Relaxed structures: Pm-3m NdHg(100) on Ia-3 Mg3P2(100)

10 cells of NdHg(100) on 1 of Mg3P2(100), with [03-1] along [001]; the film is strained by −0.4% and −0.4% in the plane and +0.7% along its normal. The learned potential PET-MAD placed the film on the substrate, for up to three pairs of terminations. DFT then relaxed up to 6 Å on each side of the interface, with the rest of the substrate held and the rest of the film rigid, and the same atoms of each slab alone.

The interface (40 Hg, 96 Mg, 40 Nd and 64 P atoms), relaxed in r2SCAN+rVV10:
240
Lattice="11.9685 0 0 0 11.9685 0 0 0 53.76" pbc="T T F"
Mg 1.861 1.652 6.756
P 5.599 8.799 7.573
P 0.471 3.214 7.784
P 3.031 0.06 8.061
P 9.016 6.013 8.255
Mg 7.503 7.924 8.779
Mg 10.522 4.228 8.972
Mg 4.977 10.549 9.097
Mg 4.502 7.607 9.315
Mg 1.698 4.499 9.449
Mg 1.645 10.447 9.386
Mg 4.384 1.594 9.452
Mg 1.214 1.517 9.605
Mg 7.689 4.771 9.899
Mg 10.264 7.271 9.943
Mg 8.964 11.964 10.323
P 6.162 0.335 10.687
P 9.136 2.764 10.711
P 8.841 9.238 10.735
P 11.813 11.644 10.719
P 0.042 5.723 10.884
P 5.932 6.205 10.902
P 3.017 9.046 10.878
P 2.973 2.937 10.981
Mg 4.613 4.533 12.134
Mg 1.4 7.463 12.076
Mg 10.773 1.429 12.195
Mg 7.146 10.529 12.173
Mg 7.703 7.422 12.328
Mg 7.476 1.851 12.411
Mg 10.223 4.532 12.355
Mg 10.488 10.141 12.442
Mg 1.676 10.64 12.424
Mg 4.364 1.274 12.454
Mg 4.544 7.705 12.496
Mg 1.427 4.291 12.57
P 8.976 0 13.567
P 2.992 5.984 13.567
P 5.702 2.992 13.85
P 11.686 2.992 13.85
P 0.283 8.976 13.85
P 6.267 8.976 13.85
P 2.992 0 14.132
P 8.976 5.984 14.132
Mg 1.438 1.75 15.21
Mg 7.422 4.234 15.21
Mg 10.531 7.735 15.21
Mg 4.546 10.218 15.21
Mg 10.218 1.361 15.287
Mg 4.234 4.624 15.287
Mg 1.75 7.345 15.287
Mg 7.735 10.608 15.287
Mg 4.624 1.438 15.6
Mg 10.608 4.546 15.6
Mg 7.345 7.422 15.6
Mg 1.361 10.531 15.6
P 0 0.283 16.842
P 2.992 2.992 16.842
P 8.976 2.992 16.842
P 5.984 5.702 16.842
P 0 6.267 16.842
P 2.992 8.976 16.842
P 8.976 8.976 16.842
P 5.984 11.686 16.842
Mg 7.345 1.438 18.083
Mg 1.361 4.546 18.083
Mg 4.624 7.422 18.083
Mg 10.608 10.531 18.083
Mg 1.75 1.361 18.396
Mg 7.735 4.624 18.396
Mg 10.218 7.345 18.396
Mg 4.234 10.608 18.396
Mg 10.531 1.75 18.473
Mg 4.546 4.234 18.473
Mg 1.438 7.735 18.473
Mg 7.422 10.218 18.473
P 8.976 0 19.551
P 2.992 5.984 19.551
P 0.283 2.992 19.834
P 6.267 2.992 19.834
P 5.702 8.976 19.834
P 11.686 8.976 19.834
P 2.992 0 20.116
P 8.976 5.984 20.116
Mg 4.546 1.75 21.194
Mg 10.531 4.234 21.194
Mg 7.422 7.735 21.194
Mg 1.438 10.218 21.194
Mg 7.735 1.361 21.271
Mg 1.75 4.624 21.271
Mg 4.234 7.345 21.271
Mg 10.218 10.608 21.271
Mg 1.361 1.438 21.584
Mg 7.345 4.546 21.584
Mg 10.608 7.422 21.584
Mg 4.624 10.531 21.584
P 5.984 0.283 22.826
P 2.992 2.992 22.826
P 8.976 2.992 22.826
P 0 5.702 22.826
P 5.984 6.267 22.826
P 2.992 8.976 22.826
P 8.976 8.976 22.826
P 0 11.686 22.826
Mg 10.608 1.438 24.067
Mg 4.624 4.546 24.067
Mg 1.361 7.422 24.067
Mg 7.345 10.531 24.067
Mg 4.234 1.361 24.38
Mg 10.218 4.624 24.38
Mg 7.735 7.345 24.38
Mg 1.75 10.608 24.38
Mg 7.422 1.75 24.457
Mg 1.438 4.234 24.457
Mg 4.546 7.735 24.457
Mg 10.531 10.218 24.457
P 8.976 0 25.535
P 2.992 5.984 25.535
P 5.702 2.992 25.818
P 11.686 2.992 25.818
P 0.283 8.976 25.818
P 6.267 8.976 25.818
P 2.992 0 26.101
P 8.976 5.984 26.101
Mg 1.42 1.669 27.092
Mg 1.812 7.37 27.227
Mg 10.531 7.763 27.231
Mg 4.626 10.328 27.16
Mg 10.071 1.442 27.299
Mg 7.477 4.197 27.286
Mg 4.141 4.57 27.264
Mg 7.738 10.596 27.314
Mg 7.283 7.374 27.513
Mg 1.422 10.493 27.479
Mg 10.673 4.626 27.567
Mg 4.551 1.465 27.664
P 11.804 0.086 28.564
P 3.111 9.05 28.678
P 5.941 5.673 28.786
P 0.15 6.282 28.833
P 2.755 2.961 28.942
P 8.828 8.825 28.902
P 5.987 11.733 28.877
P 9.206 3.142 29.08
Mg 0.159 2.279 29.755
Mg 10.18 10.648 29.909
Mg 7.316 1.627 30.008
Mg 4.816 7.63 29.987
Mg 4.454 4.342 30.311
Mg 1.528 8.022 30.252
Mg 10.335 7.239 30.364
Mg 1.494 4.773 30.494
Mg 7.764 4.914 30.547
Mg 4.084 10.738 30.524
Mg 7.154 9.964 30.613
Mg 0.903 11.505 30.786
P 8.781 0.178 31.484
P 3.129 6.571 31.656
P 11.719 9.194 31.66
P 5.71 2.815 31.824
Nd 2.636 1.867 32.258
Nd 10.292 2.736 32.319
Nd 6.37 0.303 33.11
Nd 0.564 6.644 33.243
Nd 8.59 7.268 33.245
Nd 4.935 8.488 33.286
Nd 1.888 10.301 33.463
Nd 10.082 10.753 33.462
Nd 3.996 4.638 33.558
Nd 7.517 3.963 33.785
Hg 0.268 0.816 34.451
Hg 1.15 3.76 34.581
Hg 10.261 5.06 34.855
Hg 7.425 9.796 35.004
Hg 8.794 1.342 35.162
Hg 6.282 6.4 35.217
Hg 4.233 11.17 35.212
Hg 5.178 2.378 35.428
Hg 2.763 7.432 35.398
Hg 11.212 8.499 35.452
Nd 2.558 1.442 36.706
Nd 11.097 2.629 36.803
Nd 8.786 7.345 36.976
Nd 1.606 9.862 37.042
Nd 6.531 0.171 37.122
Nd 7.627 3.843 37.119
Nd 3.989 4.956 37.08
Nd 0.45 6.014 37.065
Nd 5.171 8.67 37.123
Nd 10.051 11.011 37.09
Hg 0.416 0.204 38.927
Hg 8.794 1.401 38.927
Hg 5.204 2.598 38.927
Hg 1.613 3.795 38.927
Hg 9.991 4.991 38.927
Hg 6.4 6.188 38.927
Hg 2.81 7.385 38.927
Hg 11.188 8.582 38.927
Hg 7.597 9.779 38.927
Hg 4.007 10.976 38.927
Nd 6.4 0.204 40.841
Nd 2.81 1.401 40.841
Nd 11.188 2.598 40.841
Nd 7.597 3.795 40.841
Nd 4.007 4.991 40.841
Nd 0.416 6.188 40.841
Nd 8.794 7.385 40.841
Nd 5.204 8.582 40.841
Nd 1.613 9.779 40.841
Nd 9.991 10.976 40.841
Hg 0.423 0.201 42.878
Hg 8.801 1.398 42.878
Hg 5.21 2.595 42.878
Hg 1.62 3.792 42.878
Hg 9.998 4.988 42.878
Hg 6.407 6.185 42.878
Hg 2.817 7.382 42.878
Hg 11.195 8.579 42.878
Hg 7.604 9.776 42.878
Hg 4.013 10.973 42.878
Nd 6.404 0.212 44.88
Nd 2.814 1.409 44.88
Nd 11.192 2.605 44.88
Nd 7.601 3.802 44.88
Nd 4.011 4.999 44.88
Nd 0.42 6.196 44.88
Nd 8.798 7.393 44.88
Nd 5.208 8.59 44.88
Nd 1.617 9.787 44.88
Nd 9.995 10.983 44.88
Hg 0.42 0.212 46.734
Hg 8.799 1.408 46.734
Hg 5.208 2.605 46.734
Hg 1.617 3.802 46.734
Hg 9.995 4.999 46.734
Hg 6.405 6.196 46.734
Hg 2.814 7.393 46.734
Hg 11.192 8.59 46.734
Hg 7.602 9.786 46.734
Hg 4.011 10.983 46.734

The slab of Ia-3 Mg3P2(100) alone (96 Mg and 64 P atoms), relaxed in r2SCAN+rVV10:
160
Lattice="11.9685 0 0 0 11.9685 0 0 0 40.32" pbc="T T F"
Mg 1.861 1.652 7.078
P 5.599 8.799 7.895
P 0.471 3.214 8.105
P 3.031 0.06 8.383
P 9.016 6.013 8.577
Mg 7.503 7.924 9.1
Mg 10.522 4.228 9.294
Mg 4.977 10.549 9.418
Mg 4.502 7.607 9.636
Mg 1.645 10.447 9.707
Mg 4.384 1.594 9.773
Mg 1.698 4.499 9.771
Mg 1.214 1.517 9.926
Mg 7.689 4.771 10.221
Mg 10.264 7.271 10.264
Mg 8.964 11.964 10.644
P 6.162 0.335 11.008
P 9.136 2.764 11.032
P 11.813 11.644 11.04
P 8.841 9.238 11.056
P 0.042 5.723 11.205
P 5.932 6.205 11.223
P 3.017 9.046 11.199
P 2.973 2.937 11.303
Mg 1.4 7.463 12.398
Mg 10.773 1.429 12.516
Mg 4.613 4.533 12.456
Mg 7.146 10.529 12.494
Mg 7.703 7.422 12.649
Mg 7.476 1.851 12.733
Mg 10.223 4.532 12.676
Mg 1.676 10.64 12.746
Mg 4.364 1.274 12.776
Mg 4.544 7.705 12.818
Mg 10.488 10.141 12.764
Mg 1.427 4.291 12.892
P 8.976 0 13.888
P 2.992 5.984 13.888
P 5.702 2.992 14.171
P 11.686 2.992 14.171
P 0.283 8.976 14.171
P 6.267 8.976 14.171
P 2.992 0 14.453
P 8.976 5.984 14.453
Mg 1.438 1.75 15.531
Mg 7.422 4.234 15.531
Mg 10.531 7.735 15.531
Mg 4.546 10.218 15.531
Mg 10.218 1.361 15.609
Mg 4.234 4.624 15.609
Mg 1.75 7.345 15.609
Mg 7.735 10.608 15.609
Mg 4.624 1.438 15.921
Mg 10.608 4.546 15.921
Mg 7.345 7.422 15.921
Mg 1.361 10.531 15.921
P 0 0.283 17.163
P 2.992 2.992 17.163
P 8.976 2.992 17.163
P 5.984 5.702 17.163
P 0 6.267 17.163
P 2.992 8.976 17.163
P 8.976 8.976 17.163
P 5.984 11.686 17.163
Mg 7.345 1.438 18.405
Mg 1.361 4.546 18.405
Mg 4.624 7.422 18.405
Mg 10.608 10.531 18.405
Mg 1.75 1.361 18.717
Mg 7.735 4.624 18.717
Mg 10.218 7.345 18.717
Mg 4.234 10.608 18.717
Mg 10.531 1.75 18.794
Mg 4.546 4.234 18.794
Mg 1.438 7.735 18.794
Mg 7.422 10.218 18.794
P 8.976 0 19.872
P 2.992 5.984 19.872
P 0.283 2.992 20.155
P 6.267 2.992 20.155
P 5.702 8.976 20.155
P 11.686 8.976 20.155
P 2.992 0 20.438
P 8.976 5.984 20.438
Mg 4.546 1.75 21.516
Mg 10.531 4.234 21.516
Mg 7.422 7.735 21.516
Mg 1.438 10.218 21.516
Mg 7.735 1.361 21.593
Mg 1.75 4.624 21.593
Mg 4.234 7.345 21.593
Mg 10.218 10.608 21.593
Mg 1.361 1.438 21.905
Mg 7.345 4.546 21.905
Mg 10.608 7.422 21.905
Mg 4.624 10.531 21.905
P 5.984 0.283 23.147
P 2.992 2.992 23.147
P 8.976 2.992 23.147
P 0 5.702 23.147
P 5.984 6.267 23.147
P 2.992 8.976 23.147
P 8.976 8.976 23.147
P 0 11.686 23.147
Mg 10.608 1.438 24.389
Mg 4.624 4.546 24.389
Mg 1.361 7.422 24.389
Mg 7.345 10.531 24.389
Mg 4.234 1.361 24.701
Mg 10.218 4.624 24.701
Mg 7.735 7.345 24.701
Mg 1.75 10.608 24.701
Mg 7.422 1.75 24.779
Mg 1.438 4.234 24.779
Mg 4.546 7.735 24.779
Mg 10.531 10.218 24.779
P 8.976 0 25.857
P 2.992 5.984 25.857
P 5.702 2.992 26.139
P 11.686 2.992 26.139
P 0.283 8.976 26.139
P 6.267 8.976 26.139
P 2.992 0 26.422
P 8.976 5.984 26.422
Mg 10.539 7.679 27.437
Mg 7.423 4.261 27.506
Mg 10.282 1.328 27.578
Mg 1.477 1.827 27.554
Mg 1.753 7.429 27.644
Mg 4.496 10.13 27.583
Mg 7.616 10.692 27.552
Mg 4.249 4.553 27.671
Mg 4.815 1.451 27.841
Mg 1.202 10.539 27.809
Mg 10.569 4.505 27.912
Mg 7.354 7.434 27.856
P 8.993 9.02 29.033
P 8.953 2.928 29.122
P 6.022 5.762 29.089
P 11.928 6.241 29.11
P 0.149 0.325 29.277
P 3.113 2.751 29.264
P 2.84 9.197 29.282
P 5.82 11.641 29.303
Mg 2.988 0.013 29.696
Mg 1.709 4.718 30.089
Mg 4.263 7.186 30.113
Mg 10.741 10.465 30.416
Mg 10.309 1.515 30.618
Mg 10.301 7.486 30.583
Mg 7.585 10.384 30.551
Mg 7.437 4.341 30.678
Mg 7.005 1.409 30.934
Mg 1.436 7.744 31.015
Mg 4.483 4.081 31.222
P 2.95 5.969 31.782
P 8.943 11.898 31.95
P 11.53 8.795 32.231
P 6.352 3.162 32.449
Mg 10.106 10.317 33.295

The strained slab of Pm-3m NdHg(100) alone (40 Hg and 40 Nd atoms), relaxed in r2SCAN+rVV10:
80
Lattice="11.9685 0 0 0 11.9685 0 0 0 26.88" pbc="T T F"
Nd 6.312 0.234 6.986
Nd 2.723 1.429 6.975
Nd 11.105 2.626 6.978
Nd 7.502 3.825 6.989
Nd 3.916 5.02 6.982
Nd 0.335 6.213 6.983
Nd 8.705 7.41 6.984
Nd 5.111 8.613 6.981
Nd 1.525 9.805 6.984
Nd 9.907 11 6.986
Hg 0.333 0.236 8.646
Hg 8.711 1.431 8.639
Hg 9.906 5.017 8.643
Hg 6.307 6.223 8.65
Hg 11.1 8.603 8.648
Hg 7.508 9.806 8.645
Hg 3.916 11.008 8.648
Hg 5.108 2.626 8.652
Hg 1.528 3.817 8.653
Hg 2.724 7.414 8.653
Nd 6.314 0.235 10.655
Nd 2.72 1.428 10.659
Nd 11.098 2.626 10.657
Nd 7.509 3.824 10.655
Nd 3.918 5.021 10.658
Nd 0.327 6.214 10.657
Nd 8.704 7.413 10.656
Nd 5.114 8.616 10.658
Nd 1.522 9.808 10.656
Nd 9.902 11.004 10.655
Hg 0.327 0.234 12.523
Hg 8.705 1.431 12.523
Hg 5.114 2.628 12.523
Hg 1.524 3.825 12.523
Hg 9.902 5.022 12.523
Hg 6.311 6.219 12.523
Hg 2.72 7.415 12.523
Hg 11.098 8.612 12.523
Hg 7.508 9.809 12.523
Hg 3.917 11.006 12.523
Nd 6.311 0.234 14.437
Nd 2.72 1.431 14.437
Nd 11.098 2.628 14.437
Nd 7.508 3.825 14.437
Nd 3.917 5.022 14.437
Nd 0.327 6.219 14.437
Nd 8.705 7.415 14.437
Nd 5.114 8.612 14.437
Nd 1.524 9.809 14.437
Nd 9.902 11.006 14.437
Hg 0.334 0.231 16.474
Hg 8.712 1.428 16.474
Hg 5.121 2.625 16.474
Hg 1.53 3.822 16.474
Hg 9.908 5.019 16.474
Hg 6.318 6.216 16.474
Hg 2.727 7.412 16.474
Hg 11.105 8.609 16.474
Hg 7.515 9.806 16.474
Hg 3.924 11.003 16.474
Nd 6.315 0.242 18.476
Nd 2.725 1.439 18.476
Nd 11.103 2.636 18.476
Nd 7.512 3.833 18.476
Nd 3.921 5.029 18.476
Nd 0.331 6.226 18.476
Nd 8.709 7.423 18.476
Nd 5.118 8.62 18.476
Nd 1.528 9.817 18.476
Nd 9.906 11.014 18.476
Hg 0.331 0.242 20.33
Hg 8.709 1.439 20.33
Hg 5.119 2.636 20.33
Hg 1.528 3.832 20.33
Hg 9.906 5.029 20.33
Hg 6.315 6.226 20.33
Hg 2.725 7.423 20.33
Hg 11.103 8.62 20.33
Hg 7.512 9.817 20.33
Hg 3.922 11.014 20.33
